Relaxed structures from a DFT study of BH3 adsorbed on Ru(0001) precovered with 11.8 F per nm²

They can include metastable forms and reference structures, such as a clean host or a free molecule. Learned potentials proposed many of the starting structures, and made any amorphous part.

A slab (BF12H3Ru64), relaxed in rev-vdW-DF2 with the first 32 atoms held:
80
Lattice="10.8425 0 0 -5.4212 9.3898 0 0 0 22.5" pbc="T T F"
Ru 0 1.565 6
Ru 2.711 1.565 6
Ru 5.421 1.565 6
Ru 8.132 1.565 6
Ru -1.355 3.912 6
Ru 1.355 3.912 6
Ru 4.066 3.912 6
Ru 6.777 3.912 6
Ru -2.711 6.26 6
Ru 0 6.26 6
Ru 2.711 6.26 6
Ru 5.421 6.26 6
Ru -4.066 8.607 6
Ru -1.355 8.607 6
Ru 1.355 8.607 6
Ru 4.066 8.607 6
Ru 1.355 0.783 8.138
Ru 4.066 0.783 8.138
Ru 6.777 0.783 8.138
Ru 9.487 0.783 8.138
Ru 0 3.13 8.138
Ru 2.711 3.13 8.138
Ru 5.421 3.13 8.138
Ru 8.132 3.13 8.138
Ru -1.355 5.477 8.138
Ru 1.355 5.477 8.138
Ru 4.066 5.477 8.138
Ru 6.777 5.477 8.138
Ru -2.711 7.825 8.138
Ru 0 7.825 8.138
Ru 2.711 7.825 8.138
Ru 5.421 7.825 8.138
Ru -1.354 3.916 10.242
Ru -2.721 6.265 10.247
Ru 0.015 6.265 10.248
Ru 0.013 1.558 10.273
Ru 2.708 1.565 10.273
Ru 5.426 1.564 10.27
Ru 8.124 1.559 10.273
Ru 1.368 3.916 10.259
Ru 4.066 3.924 10.318
Ru 6.768 3.914 10.26
Ru 2.712 6.266 10.268
Ru 5.421 6.267 10.27
Ru -4.065 8.612 10.301
Ru -1.352 8.609 10.261
Ru 1.356 8.611 10.3
Ru 4.069 8.603 10.29
Ru 4.065 0.75 12.327
Ru 9.489 0.845 12.32
Ru 2.621 3.063 12.348
Ru 5.514 3.059 12.349
Ru 0.017 3.153 12.3
Ru 8.118 3.157 12.3
Ru -1.36 5.507 12.286
Ru 1.356 5.473 12.323
Ru 6.773 5.476 12.323
Ru 4.06 5.634 12.331
Ru -2.683 7.774 12.318
Ru -0.025 7.778 12.323
Ru 1.351 0.851 12.426
Ru 6.775 0.854 12.42
Ru 2.72 7.825 12.374
Ru 5.426 7.835 12.367
F 4.076 3.975 13.695
B -1.349 3.984 13.829
F -4.716 8.982 13.939
F 1.999 8.98 13.927
F 6.335 2.15 14.043
F 1.799 2.152 14.041
F 4.045 6.988 13.966
H -1.355 5.245 14.127
F 4.065 0.78 14.208
F 9.484 1.009 14.216
H -0.299 3.395 14.208
H 8.436 3.396 14.197
F 1.542 5.408 14.22
F 6.583 5.412 14.219
F -2.64 7.667 14.199
F -0.074 7.667 14.202

A slab (BF12H3Ru64), relaxed in rev-vdW-DF2 with the first 32 atoms held:
80
Lattice="10.8425 0 0 -5.4212 9.3898 0 0 0 22.5" pbc="T T F"
Ru 0 1.565 6
Ru 2.711 1.565 6
Ru 5.421 1.565 6
Ru 8.132 1.565 6
Ru -1.355 3.912 6
Ru 1.355 3.912 6
Ru 4.066 3.912 6
Ru 6.777 3.912 6
Ru -2.711 6.26 6
Ru 0 6.26 6
Ru 2.711 6.26 6
Ru 5.421 6.26 6
Ru -4.066 8.607 6
Ru -1.355 8.607 6
Ru 1.355 8.607 6
Ru 4.066 8.607 6
Ru 1.355 0.783 8.138
Ru 4.066 0.783 8.138
Ru 6.777 0.783 8.138
Ru 9.487 0.783 8.138
Ru 0 3.13 8.138
Ru 2.711 3.13 8.138
Ru 5.421 3.13 8.138
Ru 8.132 3.13 8.138
Ru -1.355 5.477 8.138
Ru 1.355 5.477 8.138
Ru 4.066 5.477 8.138
Ru 6.777 5.477 8.138
Ru -2.711 7.825 8.138
Ru 0 7.825 8.138
Ru 2.711 7.825 8.138
Ru 5.421 7.825 8.138
Ru 8.136 1.547 10.24
Ru -1.331 3.929 10.246
Ru 6.78 3.922 10.234
Ru 0.013 1.568 10.309
Ru 2.713 1.569 10.283
Ru 5.426 1.556 10.26
Ru 1.356 3.909 10.29
Ru 4.059 3.906 10.272
Ru 5.438 6.25 10.262
Ru -2.692 6.254 10.29
Ru 0.011 6.264 10.287
Ru 2.717 6.263 10.284
Ru -4.056 8.598 10.278
Ru -1.338 8.61 10.3
Ru 1.365 8.6 10.285
Ru 4.079 8.619 10.292
Ru 9.399 0.815 12.342
Ru 4.075 0.864 12.33
Ru -0.059 3.206 12.347
Ru 5.469 3.151 12.294
Ru 8.127 3.154 12.255
Ru 4.098 5.45 12.32
Ru 1.399 5.472 12.338
Ru 0.054 7.812 12.326
Ru -2.708 7.868 12.332
Ru 1.433 0.7 12.367
Ru 6.837 0.79 12.351
Ru 2.782 3.118 12.427
Ru -1.312 5.421 12.389
Ru 6.783 5.526 12.375
Ru 2.741 7.807 12.356
Ru 5.447 7.751 12.368
F 0.098 1.569 13.802
F 5.418 0.057 13.885
B 6.843 3.869 13.933
F -1.48 6.922 13.89
F 1.444 7.01 13.933
F 4.151 8.103 13.946
F 8.052 0.776 14.046
F 3.51 2.071 14.044
H 7.957 3.151 14.015
F 1.88 4.163 13.952
F 6.495 6.764 14.002
F -3.199 9.152 14.022
H 5.749 3.136 14.056
F -0.691 4.348 14.059
F 4.114 5.449 14.216
H 6.857 4.514 14.946

A slab (BF12H3Ru64), relaxed in rev-vdW-DF2 with the first 32 atoms held:
80
Lattice="10.8425 0 0 -5.4212 9.3898 0 0 0 22.5" pbc="T T F"
Ru 0 1.565 6
Ru 2.711 1.565 6
Ru 5.421 1.565 6
Ru 8.132 1.565 6
Ru -1.355 3.912 6
Ru 1.355 3.912 6
Ru 4.066 3.912 6
Ru 6.777 3.912 6
Ru -2.711 6.26 6
Ru 0 6.26 6
Ru 2.711 6.26 6
Ru 5.421 6.26 6
Ru -4.066 8.607 6
Ru -1.355 8.607 6
Ru 1.355 8.607 6
Ru 4.066 8.607 6
Ru 1.355 0.783 8.138
Ru 4.066 0.783 8.138
Ru 6.777 0.783 8.138
Ru 9.487 0.783 8.138
Ru 0 3.13 8.138
Ru 2.711 3.13 8.138
Ru 5.421 3.13 8.138
Ru 8.132 3.13 8.138
Ru -1.355 5.477 8.138
Ru 1.355 5.477 8.138
Ru 4.066 5.477 8.138
Ru 6.777 5.477 8.138
Ru -2.711 7.825 8.138
Ru 0 7.825 8.138
Ru 2.711 7.825 8.138
Ru 5.421 7.825 8.138
Ru 0.018 1.565 10.243
Ru -1.334 3.925 10.228
Ru -2.695 6.264 10.243
Ru 2.729 1.582 10.293
Ru 5.429 1.567 10.298
Ru 8.144 1.562 10.264
Ru 1.38 3.93 10.252
Ru 4.067 3.912 10.325
Ru 6.775 3.92 10.263
Ru 0.027 6.274 10.281
Ru 2.715 6.261 10.289
Ru 5.438 6.266 10.261
Ru -4.038 8.623 10.263
Ru -1.337 8.613 10.256
Ru 1.356 8.604 10.329
Ru 4.075 8.617 10.263
Ru 1.333 0.771 12.319
Ru 9.534 0.81 12.308
Ru 0.034 3.111 12.293
Ru 8.154 3.152 12.287
Ru -1.349 5.507 12.302
Ru 6.824 5.499 12.308
Ru 4.115 5.587 12.348
Ru -2.725 7.795 12.308
Ru 5.446 7.846 12.28
Ru 4.104 0.71 12.401
Ru 6.82 0.894 12.394
Ru 5.554 3.09 12.399
Ru 2.631 3.192 12.412
Ru 1.401 5.428 12.405
Ru 2.835 7.797 12.355
Ru -0.081 7.867 12.408
B -1.318 3.916 13.803
F 4.629 4.261 13.847
F 3.475 1.996 13.889
F 0.682 6.633 13.943
F 1.956 8.897 13.854
F 4.189 7.108 13.955
F -0.59 9.079 14.034
F 6.336 2.087 14.062
H -0.249 3.277 14.144
F 2.04 4.368 14.073
F 1.291 0.724 14.208
F 9.533 0.805 14.208
H 8.467 3.306 14.165
H -1.332 5.145 14.167
F 6.822 5.49 14.208
F -2.783 7.762 14.2

A slab (BF12H3Ru64), relaxed in rev-vdW-DF2 with the first 32 atoms held:
80
Lattice="10.8425 0 0 -5.4212 9.3898 0 0 0 22.5" pbc="T T F"
Ru 0 1.565 6
Ru 2.711 1.565 6
Ru 5.421 1.565 6
Ru 8.132 1.565 6
Ru -1.355 3.912 6
Ru 1.355 3.912 6
Ru 4.066 3.912 6
Ru 6.777 3.912 6
Ru -2.711 6.26 6
Ru 0 6.26 6
Ru 2.711 6.26 6
Ru 5.421 6.26 6
Ru -4.066 8.607 6
Ru -1.355 8.607 6
Ru 1.355 8.607 6
Ru 4.066 8.607 6
Ru 1.355 0.783 8.138
Ru 4.066 0.783 8.138
Ru 6.777 0.783 8.138
Ru 9.487 0.783 8.138
Ru 0 3.13 8.138
Ru 2.711 3.13 8.138
Ru 5.421 3.13 8.138
Ru 8.132 3.13 8.138
Ru -1.355 5.477 8.138
Ru 1.355 5.477 8.138
Ru 4.066 5.477 8.138
Ru 6.777 5.477 8.138
Ru -2.711 7.825 8.138
Ru 0 7.825 8.138
Ru 2.711 7.825 8.138
Ru 5.421 7.825 8.138
Ru -1.331 3.922 10.233
Ru -2.691 6.264 10.234
Ru -4.046 8.622 10.249
Ru 0.009 1.575 10.25
Ru 2.725 1.585 10.307
Ru 5.43 1.571 10.298
Ru 8.139 1.565 10.264
Ru 1.363 3.933 10.265
Ru 4.08 3.919 10.325
Ru 6.778 3.916 10.257
Ru 0.031 6.279 10.267
Ru 2.717 6.259 10.292
Ru 5.428 6.271 10.267
Ru -1.327 8.613 10.25
Ru 1.357 8.605 10.323
Ru 4.077 8.608 10.271
Ru 1.327 0.791 12.344
Ru 9.508 0.797 12.31
Ru 8.189 3.173 12.289
Ru -1.341 5.483 12.279
Ru 6.842 5.514 12.298
Ru -2.711 7.82 12.264
Ru 5.482 7.86 12.3
Ru 4.11 0.71 12.393
Ru 6.813 0.891 12.397
Ru 0.052 3.079 12.366
Ru 5.574 3.096 12.411
Ru 2.675 3.218 12.372
Ru 1.385 5.441 12.428
Ru 4.115 5.583 12.361
Ru -0.072 7.843 12.396
Ru 2.825 7.795 12.357
F 3.469 1.959 13.89
B -1.346 3.981 13.926
F 4.717 4.276 13.869
F -3.917 8.564 13.917
F 1.897 8.9 13.859
F 0.883 2.083 13.989
H -1.463 5.313 14.028
F 0.703 6.647 13.966
F 4.071 7.047 13.961
F -0.835 8.914 14.046
F 6.269 2.026 14.073
H 8.329 3.373 14.052
F 2.144 4.467 14.055
F 9.566 0.696 14.206
F 6.863 5.718 14.204
H -0.759 3.682 14.931
